Relaxed structures from a DFT study of an adatom of O on free-standing monolayer 2H-MoS2

They can include metastable forms and reference structures, such as a clean host or a free molecule. Learned potentials proposed many of the starting structures, and made any amorphous part.

A slab (Mo36OS72), relaxed in rev-vdW-DF2:
109
Lattice="19.0201 0 0 -9.5101 16.4719 0 0 0 19" pbc="T T F"
S 0.003 1.853 7.237
S 15.847 1.853 7.238
S 6.322 12.797 7.237
S 9.528 12.797 7.237
S -7.903 15.548 7.237
S 4.733 15.548 7.237
S 3.172 1.831 7.257
S 6.341 1.83 7.261
S 9.509 1.83 7.261
S 12.678 1.831 7.257
S -1.585 4.584 7.259
S 1.587 4.583 7.259
S 4.756 4.577 7.261
S 7.925 4.576 7.262
S 11.095 4.577 7.261
S 14.263 4.583 7.259
S -3.17 7.324 7.264
S 0 7.324 7.264
S 3.169 7.321 7.263
S 6.34 7.32 7.261
S 9.511 7.32 7.261
S 12.681 7.321 7.263
S -4.752 10.065 7.264
S -1.585 10.066 7.266
S 1.582 10.065 7.263
S 4.75 10.061 7.259
S 7.925 10.064 7.257
S 11.1 10.061 7.259
S -6.332 12.807 7.258
S -3.167 12.81 7.263
S -0.003 12.81 7.263
S 3.162 12.807 7.258
S -4.748 15.555 7.258
S -1.585 15.556 7.263
S 1.578 15.555 7.258
S 7.925 15.557 7.258
Mo 0.031 0.018 8.795
Mo 6.341 0.001 8.829
Mo 9.509 0.001 8.829
Mo 15.82 0.018 8.796
Mo -1.585 2.747 8.816
Mo 1.583 2.75 8.82
Mo 4.756 2.746 8.826
Mo 7.925 2.745 8.829
Mo 11.095 2.746 8.827
Mo 14.267 2.75 8.82
Mo -3.171 5.493 8.828
Mo 0.001 5.493 8.828
Mo 3.171 5.491 8.829
Mo 6.34 5.491 8.829
Mo 9.51 5.491 8.829
Mo 12.679 5.491 8.829
Mo -4.755 8.236 8.832
Mo -1.585 8.236 8.833
Mo 1.585 8.236 8.832
Mo 4.755 8.235 8.829
Mo 7.925 8.236 8.826
Mo 11.095 8.235 8.829
Mo -6.339 10.979 8.828
Mo -3.17 10.981 8.832
Mo 0 10.981 8.832
Mo 3.169 10.979 8.828
Mo 6.335 10.981 8.82
Mo 9.515 10.981 8.82
Mo -7.924 13.726 8.815
Mo -4.752 13.727 8.828
Mo -1.585 13.726 8.831
Mo 1.583 13.727 8.828
Mo 4.754 13.726 8.815
Mo 7.925 13.691 8.795
Mo -6.337 16.468 8.82
Mo 3.167 16.468 8.82
S 7.926 15.557 10.276
S 0 1.828 10.383
S 3.168 1.829 10.388
S 6.339 1.831 10.395
S 9.511 1.831 10.395
S 12.683 1.829 10.388
S 15.85 1.828 10.383
S -1.585 4.571 10.391
S 1.585 4.574 10.394
S 4.755 4.574 10.395
S 7.925 4.575 10.396
S 11.095 4.574 10.396
S 14.265 4.574 10.394
S -3.17 7.32 10.399
S 0 7.32 10.399
S 3.171 7.32 10.397
S 6.341 7.322 10.396
S 9.509 7.322 10.396
S 12.679 7.32 10.398
S -4.756 10.067 10.399
S -1.585 10.066 10.4
S 1.586 10.066 10.399
S 4.756 10.067 10.394
S 7.925 10.069 10.388
S 11.094 10.067 10.394
S -6.344 12.814 10.391
S -3.171 12.812 10.399
S 0.001 12.812 10.399
S 3.174 12.814 10.391
S 6.342 12.813 10.383
S 9.508 12.813 10.383
S -7.927 15.558 10.383
S -4.756 15.557 10.394
S -1.585 15.558 10.397
S 1.586 15.557 10.394
S 4.757 15.558 10.383
O 7.926 15.557 11.763

A slab (Mo81OS162), relaxed in r2SCAN+rVV10:
244
Lattice="28.5506 0 0 -14.2753 24.7256 0 0 0 19" pbc="T T F"
S 3.175 1.833 7.278
S 6.345 1.832 7.282
S 9.517 1.831 7.284
S 12.689 1.831 7.284
S 15.861 1.831 7.284
S 19.033 1.832 7.283
S 22.204 1.833 7.278
S 0.003 1.855 7.258
S 25.375 1.855 7.258
S -1.586 4.587 7.28
S 1.588 4.586 7.28
S 4.759 4.58 7.283
S 7.931 4.579 7.284
S 11.103 4.579 7.284
S 14.275 4.579 7.284
S 17.448 4.579 7.284
S 20.619 4.58 7.283
S 23.79 4.585 7.28
S -3.172 7.328 7.284
S 0 7.328 7.284
S 3.172 7.326 7.284
S 6.345 7.326 7.284
S 9.517 7.326 7.284
S 12.689 7.326 7.284
S 15.861 7.326 7.284
S 19.034 7.326 7.284
S 22.206 7.326 7.284
S -4.758 10.073 7.284
S -1.586 10.073 7.284
S 1.586 10.073 7.284
S 4.758 10.073 7.284
S 7.931 10.073 7.284
S 11.103 10.073 7.284
S 14.275 10.073 7.284
S 17.448 10.073 7.284
S 20.62 10.073 7.284
S -6.345 12.821 7.284
S -3.172 12.821 7.284
S 0 12.821 7.284
S 3.172 12.821 7.284
S 6.345 12.821 7.284
S 9.517 12.821 7.284
S 12.689 12.821 7.284
S 15.861 12.821 7.284
S 19.034 12.821 7.284
S -7.931 15.568 7.284
S -4.758 15.568 7.284
S -1.586 15.568 7.284
S 1.586 15.568 7.284
S 4.758 15.568 7.284
S 7.931 15.568 7.284
S 11.103 15.567 7.283
S 14.276 15.567 7.283
S 17.448 15.568 7.284
S -9.515 18.314 7.284
S -6.345 18.315 7.284
S -3.172 18.315 7.284
S 0 18.315 7.284
S 3.172 18.315 7.284
S 6.343 18.314 7.284
S 9.512 18.31 7.28
S 12.689 18.313 7.278
S 15.866 18.31 7.28
S 11.085 21.048 7.258
S 14.294 21.048 7.258
S -11.096 21.058 7.279
S -7.929 21.061 7.284
S -4.758 21.062 7.284
S -1.586 21.062 7.284
S 1.586 21.062 7.284
S 4.757 21.061 7.284
S 7.923 21.058 7.279
S -12.667 23.801 7.258
S -9.51 23.808 7.28
S -6.345 23.809 7.284
S -3.172 23.81 7.284
S 0 23.81 7.284
S 3.172 23.81 7.284
S 6.338 23.808 7.28
S 9.495 23.801 7.258
S 12.689 23.81 7.274
Mo 0.029 0.017 8.803
Mo 6.345 0 8.839
Mo 9.517 0 8.839
Mo 12.689 0 8.839
Mo 15.861 0 8.839
Mo 19.033 0 8.839
Mo 25.349 0.017 8.803
Mo -1.586 2.748 8.826
Mo 4.759 2.748 8.836
Mo 7.931 2.747 8.839
Mo 11.103 2.747 8.839
Mo 14.275 2.747 8.839
Mo 17.448 2.747 8.839
Mo 20.62 2.748 8.837
Mo 1.584 2.751 8.83
Mo 23.795 2.751 8.83
Mo -3.173 5.496 8.838
Mo 0.001 5.496 8.838
Mo 3.173 5.495 8.839
Mo 6.345 5.495 8.839
Mo 9.517 5.495 8.839
Mo 12.689 5.495 8.839
Mo 15.861 5.495 8.839
Mo 19.034 5.495 8.839
Mo 22.206 5.495 8.839
Mo -4.758 8.242 8.839
Mo -1.586 8.242 8.841
Mo 1.586 8.242 8.84
Mo 4.758 8.242 8.839
Mo 7.931 8.242 8.839
Mo 11.103 8.242 8.839
Mo 14.275 8.242 8.839
Mo 17.448 8.242 8.839
Mo 20.62 8.242 8.839
Mo -6.345 10.989 8.839
Mo -3.172 10.989 8.839
Mo 0 10.989 8.839
Mo 3.172 10.989 8.839
Mo 6.345 10.989 8.839
Mo 9.517 10.989 8.839
Mo 12.689 10.989 8.839
Mo 15.861 10.989 8.839
Mo 19.034 10.989 8.839
Mo -7.931 13.736 8.839
Mo -4.758 13.736 8.839
Mo -1.586 13.736 8.839
Mo 1.586 13.736 8.839
Mo 4.758 13.736 8.839
Mo 7.931 13.736 8.839
Mo 11.103 13.736 8.839
Mo 14.275 13.736 8.839
Mo 17.448 13.736 8.839
Mo -9.517 16.484 8.84
Mo -6.345 16.484 8.839
Mo -3.172 16.484 8.839
Mo 0 16.484 8.839
Mo 3.172 16.484 8.839
Mo 6.345 16.484 8.839
Mo 9.517 16.483 8.839
Mo 12.689 16.483 8.837
Mo 15.862 16.483 8.839
Mo -11.102 19.229 8.838
Mo -7.931 19.231 8.841
Mo -4.758 19.231 8.839
Mo -1.586 19.231 8.839
Mo 1.586 19.231 8.839
Mo 4.758 19.231 8.84
Mo 7.93 19.229 8.838
Mo 11.098 19.231 8.83
Mo 14.28 19.231 8.83
Mo 12.689 21.945 8.803
Mo -12.688 21.978 8.825
Mo -9.515 21.978 8.837
Mo -6.345 21.978 8.84
Mo -3.172 21.978 8.839
Mo 0 21.978 8.839
Mo 3.172 21.978 8.839
Mo 6.342 21.978 8.837
Mo 9.516 21.978 8.825
Mo -11.101 24.721 8.83
Mo 7.929 24.721 8.83
S 12.69 23.81 10.27
S -0.001 1.826 10.381
S 3.17 1.83 10.387
S 6.344 1.832 10.394
S 9.517 1.831 10.395
S 12.689 1.831 10.395
S 15.861 1.831 10.395
S 19.034 1.832 10.394
S 22.209 1.83 10.387
S 25.379 1.827 10.381
S -1.586 4.574 10.389
S 1.586 4.577 10.393
S 4.758 4.578 10.394
S 7.931 4.579 10.395
S 11.103 4.579 10.395
S 14.275 4.579 10.395
S 17.448 4.579 10.395
S 20.62 4.578 10.394
S 23.792 4.577 10.393
S -3.172 7.325 10.397
S 0 7.325 10.396
S 3.173 7.326 10.395
S 6.345 7.326 10.395
S 9.517 7.326 10.395
S 12.689 7.326 10.395
S 15.861 7.326 10.395
S 19.034 7.326 10.395
S 22.206 7.326 10.395
S -4.758 10.073 10.395
S -1.586 10.073 10.395
S 1.586 10.073 10.395
S 4.758 10.073 10.395
S 7.931 10.073 10.395
S 11.103 10.073 10.395
S 14.275 10.073 10.395
S 17.448 10.073 10.395
S 20.62 10.073 10.395
S -6.345 12.821 10.395
S -3.172 12.821 10.395
S 0 12.821 10.395
S 3.172 12.821 10.395
S 6.345 12.821 10.395
S 9.517 12.821 10.395
S 12.689 12.821 10.395
S 15.861 12.821 10.395
S 19.034 12.821 10.395
S -7.931 15.568 10.395
S -4.758 15.568 10.395
S -1.586 15.568 10.395
S 1.586 15.568 10.395
S 4.758 15.568 10.395
S 7.931 15.568 10.395
S 11.104 15.568 10.394
S 14.275 15.568 10.394
S 17.447 15.568 10.395
S -9.518 18.316 10.396
S -6.345 18.315 10.395
S -3.172 18.315 10.395
S 0 18.315 10.395
S 3.172 18.315 10.395
S 6.345 18.316 10.396
S 9.518 18.316 10.392
S 12.689 18.319 10.387
S 15.86 18.316 10.392
S -11.107 21.065 10.389
S -7.931 21.063 10.396
S -4.758 21.062 10.395
S -1.586 21.062 10.395
S 1.586 21.062 10.395
S 4.759 21.063 10.396
S 7.935 21.065 10.389
S 11.107 21.066 10.381
S 14.272 21.066 10.381
S -12.694 23.811 10.381
S -9.518 23.81 10.392
S -6.345 23.81 10.395
S -3.172 23.81 10.395
S 0 23.81 10.395
S 3.172 23.81 10.395
S 6.346 23.81 10.392
S 9.522 23.811 10.381
O 12.69 23.81 11.742
